Relaxed structures from a DFT study of these cases:
- Si on Ga's site near the interface of amorphous HfO2 on amorphous InGa3Zn2O8
- Si on Ga's site with added H near the interface of amorphous HfO2 on amorphous InGa3Zn2O8

They can include metastable forms and reference structures, such as a clean host or a free molecule. Learned potentials proposed many of the starting structures, and made any amorphous part.

A periodic cell (Ga29HHf40In10O160SiZn20, charge +2), relaxed in r2SCAN:
261
Lattice="11 0 0 0 11 0 0 0 25.96" pbc="T T T"
O 6.316 8.378 0.008
Ga 0.889 4.827 0.21
O 0.632 1.299 0.348
Ga 1.837 9.33 0.548
O 4.301 10.968 0.65
O 4.535 5.72 0.727
O 0.578 8.012 0.813
O 3.477 8.439 0.906
Zn 4.783 1.87 0.972
O 10.297 5.815 0.954
In 9.729 2.425 1.069
O 7.72 9.93 1.34
Zn 7.295 0.828 1.719
O 1.854 5.49 1.698
O 7.201 5.853 1.713
Zn 7.108 7.949 1.785
In 9.811 9.793 1.829
O 1.056 10.345 1.929
Ga 1.413 1.28 2.095
O 6.231 2.608 2.13
Zn 5.723 4.561 2.071
Ga 4.524 9.755 2.08
O 3.17 2.006 2.156
O 0.605 3.019 2.349
Ga 0.529 6.765 2.282
O 9.071 7.762 2.345
O 9.356 0.846 2.452
Ga 8.922 5.603 2.525
In 3.484 6.752 2.453
O 8.922 3.713 2.553
Zn 2.653 3.816 2.688
O 5.249 8.059 2.854
O 5.792 0.043 2.976
O 1.728 7.852 3.169
O 4.254 4.883 3.373
O 3.376 10.148 3.475
Zn 7.564 2.857 3.6
O 10.614 5.781 3.568
Zn 4.068 1 3.676
Ga 1.538 9.666 3.725
Ga 0.178 4.047 3.857
O 1.201 0.751 4.045
O 10.32 9.63 4
O 8.2 6.048 4.292
In 10.107 0.788 4.469
In 9.079 7.945 4.504
Ga 6.768 10.637 4.458
O 1.911 4.194 4.573
Ga 5.461 7.874 4.698
O 7.115 8.874 4.708
O 8.042 0.965 4.918
O 3.465 6.869 4.876
O 10.264 2.933 5.005
O 6.629 3.532 5.096
Ga 3.462 5.024 5.146
O 3.72 1.96 5.247
Ga 7.208 5.18 5.514
O 1.644 9.35 5.597
O 5.895 6.426 5.708
O 5.911 0.228 5.983
In 1.915 1.302 5.984
Zn 5.081 2.898 6.148
Ga 2.733 8.004 6.092
O 4.555 8.684 6.324
O 10.81 0.343 6.521
O 9.716 7.932 6.514
Zn 0.021 9.346 6.646
Ga 7.498 1.125 6.732
Ga 10.46 3.395 6.759
O 4.088 4.525 6.833
O 10.591 5.175 7.11
Ga 4.736 10.377 7.066
O 7.946 5.162 7.236
O 3.074 0.103 7.393
O 1.041 2.633 7.352
Zn 5.613 7.235 7.386
O 6.33 2.316 7.56
O 9.107 2.338 7.576
Ga 9.164 6.53 7.566
O 1.97 7.43 7.673
O 8.327 10.796 7.823
Ga 9.983 0.66 8.194
Zn 0.92 5.808 8.241
O 7.368 7.604 8.241
In 7.688 3.631 8.643
O 5.766 10.33 8.6
Ga 4.216 4.705 8.743
O 0.431 9.973 8.651
Ga 7.468 9.395 8.775
O 4.515 6.679 8.886
Ga 2.237 10.477 8.898
Zn 5.572 1.464 9.114
Zn 1.754 2.755 9.068
O 3.765 2.929 9.148
O 10.039 6.562 9.265
Ga 2.79 7.434 9.38
O 6.016 4.638 9.578
O 2.316 5.524 9.59
O 3.417 9.217 9.566
O 2.035 0.909 10.015
O 9.968 1.01 10.054
O 7.237 2.111 10.073
In 6.378 6.651 10.113
Ga 10.807 8.969 10.091
O 8.995 9.26 10.058
O 8.781 4.379 10.462
O 1.257 7.893 10.543
O 6.473 8.808 10.48
Ga 4.898 9.878 10.591
O 4.976 0.705 10.746
O 0.865 3.369 10.667
Si 9.47 5.879 10.656
Ga 8.35 0.956 10.967
In 3.537 2.081 11.145
Zn 0.6 0.67 11.219
O 8.277 6.844 11.205
Ga 1.754 4.905 11.387
Zn 7.143 3.473 11.574
O 10.739 5.6 11.634
Ga 8 8.836 11.613
O 3.433 4.089 11.679
O 0.169 9.768 11.836
O 5.266 6.604 11.867
In 10.245 3.175 12.079
O 7.782 10.678 12.147
O 4.487 9.417 12.32
O 8.362 2.121 12.473
Ga 4.744 5.018 12.505
Ga 1.154 8.14 12.458
O 2.008 6.392 12.719
O 2.894 1.147 12.868
O 0.081 1.382 12.946
O 5.974 3.764 13.006
Zn 5.581 8.055 13.124
O 1.138 3.891 13.238
O 7.57 8.309 13.351
Zn 10.346 10.54 13.42
O 10.614 7.614 13.451
Zn 3.424 10.352 13.526
O 9.55 4.311 13.718
Hf 0.091 5.638 13.821
H 7.664 9.103 13.905
O 2.178 8.693 13.977
Hf 7.392 0.944 14.065
Hf 1.77 2.215 14.095
O 4.214 5.304 14.278
Hf 3.1 6.939 14.645
O 8.806 10.713 14.658
O 5.699 1.877 14.924
O 4.894 7.899 14.91
Zn 9.602 7.899 15.044
O 0.218 10.445 15.144
Hf 5.265 3.827 15.184
O 6.172 10.457 15.18
O 8.53 2.161 15.284
O 1.544 5.754 15.256
O 3.127 2.993 15.428
O 3.03 10.896 15.355
O 6.995 4.92 15.58
O 9.996 5.937 15.614
Hf 8.85 4.195 15.683
O 0.682 1.913 15.761
Hf 9.95 0.828 16.077
O 8.049 8.059 16.105
Hf 1.615 9.479 16.114
Hf 4.745 0.547 16.287
Hf 6.139 8.71 16.366
O 2.644 7.654 16.553
O 10.904 8.094 16.697
O 10.983 4.041 16.947
Hf 0.64 6.164 17.054
Hf 1.87 2.989 17.169
O 5.267 3.944 17.175
O 4.659 9.729 17.369
O 9.856 10.4 17.537
O 8.409 4.287 17.647
O 5.452 7.152 17.558
O 6.037 1.116 17.725
O 3.512 1.756 17.813
O 9.581 1.855 17.835
Hf 6.75 5.527 17.852
Hf 8.982 8.525 17.904
O 2.058 10.127 17.875
O 2.159 4.855 17.969
O 7.226 9.539 18.095
Hf 3.63 8.04 18.41
O 1.061 1.77 18.614
O 8.153 6.797 18.683
Hf 10.063 3.649 18.821
Hf 5.261 2.762 18.864
O 10.721 5.747 18.855
O 1.65 7.524 18.988
Hf 10.173 0.476 19.231
Hf 2.686 0.478 19.33
Hf 6.56 0.019 19.415
O 6.085 4.687 19.497
O 3.83 6.407 19.641
O 10.103 8.376 19.588
O 6.975 2.086 19.847
Hf 1.783 5.623 19.915
O 4.664 0.923 20.006
O 3.47 9.412 19.977
O 8.835 4.49 20.188
O 0.818 10.724 20.17
O 8.488 10.792 20.16
O 0.732 3.91 20.274
O 9.876 2.099 20.449
O 4.146 3.413 20.438
Hf 9.443 6.433 20.441
Hf 0.893 8.73 20.554
O 2.362 1.588 21.127
O 6.232 9.797 21.052
Hf 4.735 5.297 21.197
Hf 7.649 3.277 21.325
O 0.398 6.734 21.269
O 8.087 7.661 21.331
Hf 0.57 2.331 21.527
O 2.664 5.569 21.735
Hf 4.409 9.028 21.851
Hf 8.195 9.597 21.872
Hf 4.201 2 22.035
O 6.629 4.882 22.014
O 5.322 7.168 21.993
O 10.341 9.433 21.974
O 2.32 8.404 22.068
O 9.125 5.628 22.419
O 6.224 2.13 22.502
O 4.2 10.943 22.506
O 4.241 3.968 22.908
Hf 7.265 6.645 22.948
O 8.705 2.804 22.976
O 0.482 3.493 23.126
Hf 1.661 6.737 23.081
O 0.458 0.936 23.216
O 7.303 8.661 23.536
O 8.742 10.743 23.522
Hf 10.744 10.147 23.79
Hf 9.648 4.39 23.919
O 3.186 1.7 24.023
O 0.381 8.181 23.975
O 4.307 8.898 23.997
Hf 7.109 2.168 24.407
O 3.137 6.348 24.393
O 0.346 5.77 24.516
O 5.832 5.95 24.472
Hf 3.941 10.836 24.546
O 6.084 0.272 24.658
Hf 1.279 2.182 24.654
O 8.556 6.445 24.701
Hf 4.159 4.468 24.802
O 1.926 10.258 24.936
O 8.055 3.862 25.133
Hf 7.536 9.957 25.174
O 5.433 2.977 25.393
Hf 10.228 7.333 25.398
Hf 4.67 7.444 25.355
O 10.698 3.481 25.528
O 2.352 3.81 25.485
O 9.648 9.384 25.531
Zn 7.225 5.446 25.819
O 8.204 1.213 25.883

A periodic cell (Ga29HHf40In10O160SiZn20, charge +2), relaxed in HSE06:
261
Lattice="11 0 0 0 11 0 0 0 25.96" pbc="T T T"
O 6.31 8.382 0.01
Ga 0.881 4.84 0.186
O 0.627 1.301 0.355
Ga 1.824 9.328 0.552
O 4.303 10.965 0.648
O 4.523 5.732 0.719
O 0.575 8.006 0.81
O 10.289 5.826 0.943
O 3.467 8.443 0.899
Zn 4.767 1.872 0.971
In 9.736 2.417 1.077
O 7.724 9.929 1.331
Zn 7.291 0.823 1.713
O 1.84 5.48 1.682
O 7.196 5.842 1.714
Zn 7.096 7.94 1.782
In 9.792 9.786 1.842
O 1.033 10.334 1.935
Ga 1.398 1.264 2.104
O 6.219 2.6 2.13
Zn 5.708 4.561 2.068
Ga 4.513 9.75 2.077
O 3.151 1.996 2.158
Ga 0.522 6.751 2.272
O 0.592 2.992 2.368
In 3.47 6.744 2.428
O 9.052 7.757 2.356
O 9.351 0.841 2.459
O 8.921 3.71 2.541
Ga 8.918 5.599 2.526
Zn 2.624 3.809 2.678
O 5.219 8.05 2.854
O 5.782 0.03 2.978
O 1.73 7.835 3.15
O 4.225 4.889 3.357
O 10.612 5.759 3.549
O 3.359 10.143 3.461
Zn 7.557 2.866 3.586
Zn 4.049 0.991 3.669
Ga 1.535 9.645 3.718
Ga 0.163 4.03 3.861
O 10.28 9.616 3.998
O 1.186 0.725 4.06
O 8.209 6.034 4.303
In 10.094 0.765 4.471
In 9.036 7.945 4.502
Ga 6.748 10.624 4.461
O 1.9 4.179 4.567
Ga 5.427 7.857 4.694
O 7.081 8.859 4.694
O 8.035 0.926 4.937
O 3.449 6.856 4.887
O 10.258 2.904 5.004
O 6.618 3.533 5.079
Ga 3.443 5.016 5.13
O 3.713 1.919 5.262
Ga 7.196 5.175 5.514
O 1.61 9.305 5.58
O 5.889 6.423 5.704
O 5.902 0.2 5.993
In 1.904 1.286 5.98
Zn 5.084 2.877 6.133
Ga 2.708 7.982 6.099
O 4.526 8.672 6.317
O 10.772 0.315 6.522
O 9.685 7.901 6.504
Zn 10.992 9.325 6.634
Ga 7.488 1.086 6.739
Ga 10.454 3.352 6.756
O 4.089 4.505 6.805
O 10.615 5.135 7.067
Ga 4.71 10.36 7.059
O 7.951 5.127 7.226
O 3.043 0.068 7.378
O 1.025 2.585 7.356
Zn 5.579 7.229 7.381
Ga 9.201 6.455 7.517
O 6.337 2.293 7.559
O 9.105 2.315 7.594
O 1.946 7.414 7.676
O 8.302 10.772 7.851
Ga 9.964 0.63 8.201
Zn 0.888 5.802 8.258
O 7.305 7.594 8.256
In 7.685 3.602 8.65
O 5.733 10.315 8.596
Ga 4.246 4.691 8.704
O 0.41 9.979 8.659
Ga 7.439 9.367 8.783
O 4.473 6.647 8.878
Ga 2.216 10.471 8.895
Zn 5.595 1.431 9.114
Zn 1.74 2.76 9.072
O 3.739 2.958 9.157
O 10.011 6.462 9.23
Ga 2.75 7.416 9.387
O 6.026 4.641 9.526
O 2.257 5.535 9.625
O 3.384 9.2 9.559
O 2.035 0.906 10.007
O 9.945 0.951 10.064
O 7.232 2.086 10.095
In 6.354 6.645 10.095
Ga 10.798 9.035 10.136
O 8.978 9.212 10.086
O 8.79 4.308 10.472
O 6.449 8.818 10.485
Si 9.454 5.82 10.631
O 1.214 7.911 10.552
Ga 4.862 9.877 10.566
O 4.944 0.701 10.729
O 0.839 3.341 10.688
Ga 8.345 0.94 10.998
In 3.527 2.082 11.131
Zn 0.6 0.721 11.223
O 8.247 6.766 11.163
Ga 1.723 4.893 11.394
Zn 7.156 3.442 11.608
O 10.714 5.595 11.63
Ga 7.961 8.86 11.625
O 3.396 4.068 11.715
O 5.233 6.591 11.839
O 0.188 9.805 11.859
In 10.227 3.184 12.116
O 7.78 10.656 12.192
O 4.444 9.439 12.294
O 8.368 2.093 12.495
Ga 4.712 5.017 12.505
Ga 1.135 8.143 12.465
O 1.978 6.398 12.726
O 2.879 1.172 12.859
O 0.087 1.41 12.959
O 5.968 3.796 13.003
Zn 5.513 8.085 13.086
O 1.102 3.917 13.246
H 7.753 7.181 13.169
O 7.527 8.114 13.269
O 10.577 7.638 13.445
Zn 3.39 10.372 13.513
Zn 10.381 10.573 13.45
O 9.516 4.346 13.715
Hf 0.068 5.666 13.819
O 2.168 8.687 13.981
Hf 7.412 0.88 14.113
Hf 1.778 2.253 14.091
O 4.215 5.307 14.284
Hf 3.09 6.935 14.651
O 8.861 10.72 14.712
O 5.72 1.882 14.936
O 4.889 7.901 14.889
Zn 9.638 7.999 15.081
Hf 5.287 3.831 15.183
O 0.257 10.463 15.172
O 6.182 10.471 15.189
O 8.554 2.158 15.302
O 1.526 5.768 15.252
O 3.132 3.006 15.43
O 3.052 10.895 15.355
O 7.012 4.918 15.583
O 9.995 5.949 15.612
Hf 8.868 4.188 15.7
O 0.702 1.938 15.755
Hf 9.978 0.84 16.103
O 8.065 8.031 16.138
Hf 1.649 9.484 16.123
Hf 4.756 0.547 16.297
Hf 6.157 8.704 16.326
O 2.655 7.654 16.552
O 10.919 8.103 16.703
O 10.97 4.04 16.948
Hf 0.618 6.157 17.046
Hf 1.88 2.989 17.169
O 5.286 3.95 17.177
O 4.679 9.716 17.334
O 5.47 7.157 17.542
O 9.868 10.401 17.555
O 6.04 1.116 17.74
O 8.416 4.3 17.655
O 3.523 1.766 17.815
O 9.592 1.857 17.859
Hf 6.755 5.529 17.856
Hf 8.963 8.536 17.927
O 2.11 10.114 17.884
O 2.141 4.863 17.957
O 7.22 9.547 18.093
Hf 3.649 8.047 18.405
O 1.079 1.753 18.6
O 8.151 6.8 18.709
Hf 10.071 3.651 18.833
Hf 5.271 2.765 18.867
O 10.729 5.751 18.864
O 1.667 7.541 19.009
Hf 10.189 0.476 19.244
Hf 2.698 0.479 19.331
Hf 6.569 0.025 19.425
O 6.096 4.681 19.502
O 3.834 6.394 19.622
O 10.096 8.367 19.602
O 6.976 2.086 19.863
Hf 1.786 5.636 19.904
O 4.67 0.933 20.009
O 3.541 9.412 19.967
O 8.845 4.481 20.196
O 0.841 10.709 20.157
O 8.498 10.787 20.16
O 0.745 3.91 20.266
O 4.159 3.415 20.441
Hf 9.438 6.431 20.445
O 9.911 2.093 20.457
Hf 0.876 8.724 20.564
O 2.367 1.591 21.128
O 6.252 9.814 21.068
Hf 4.726 5.303 21.191
Hf 7.628 3.299 21.333
O 0.396 6.733 21.277
O 8.102 7.669 21.35
Hf 0.586 2.347 21.536
O 2.665 5.583 21.725
Hf 4.424 9.04 21.846
Hf 8.205 9.603 21.881
Hf 4.202 2.003 22.036
O 6.612 4.898 22.017
O 5.324 7.178 21.985
O 10.35 9.451 21.981
O 2.326 8.409 22.052
O 9.104 5.62 22.419
O 6.22 2.149 22.515
O 4.206 10.95 22.513
O 4.226 3.97 22.904
Hf 7.257 6.655 22.947
O 8.69 2.815 22.974
O 0.474 3.495 23.138
Hf 1.666 6.753 23.072
O 0.462 0.945 23.224
O 7.302 8.67 23.538
O 8.752 10.738 23.535
Hf 10.753 10.155 23.799
Hf 9.641 4.392 23.918
O 3.178 1.698 24.029
O 0.387 8.19 23.974
O 4.3 8.906 23.996
Hf 7.101 2.183 24.415
O 3.136 6.353 24.388
O 0.342 5.779 24.505
O 5.824 5.961 24.472
Hf 3.94 10.838 24.547
O 6.089 0.281 24.667
Hf 1.275 2.189 24.664
O 8.557 6.457 24.694
Hf 4.152 4.479 24.792
O 1.923 10.262 24.948
O 8.046 3.876 25.12
Hf 7.538 9.959 25.172
O 5.421 2.991 25.397
Hf 10.23 7.34 25.392
Hf 4.665 7.453 25.351
O 10.691 3.485 25.538
O 2.345 3.819 25.475
O 9.653 9.384 25.537
Zn 7.23 5.462 25.812
O 8.203 1.237 25.89
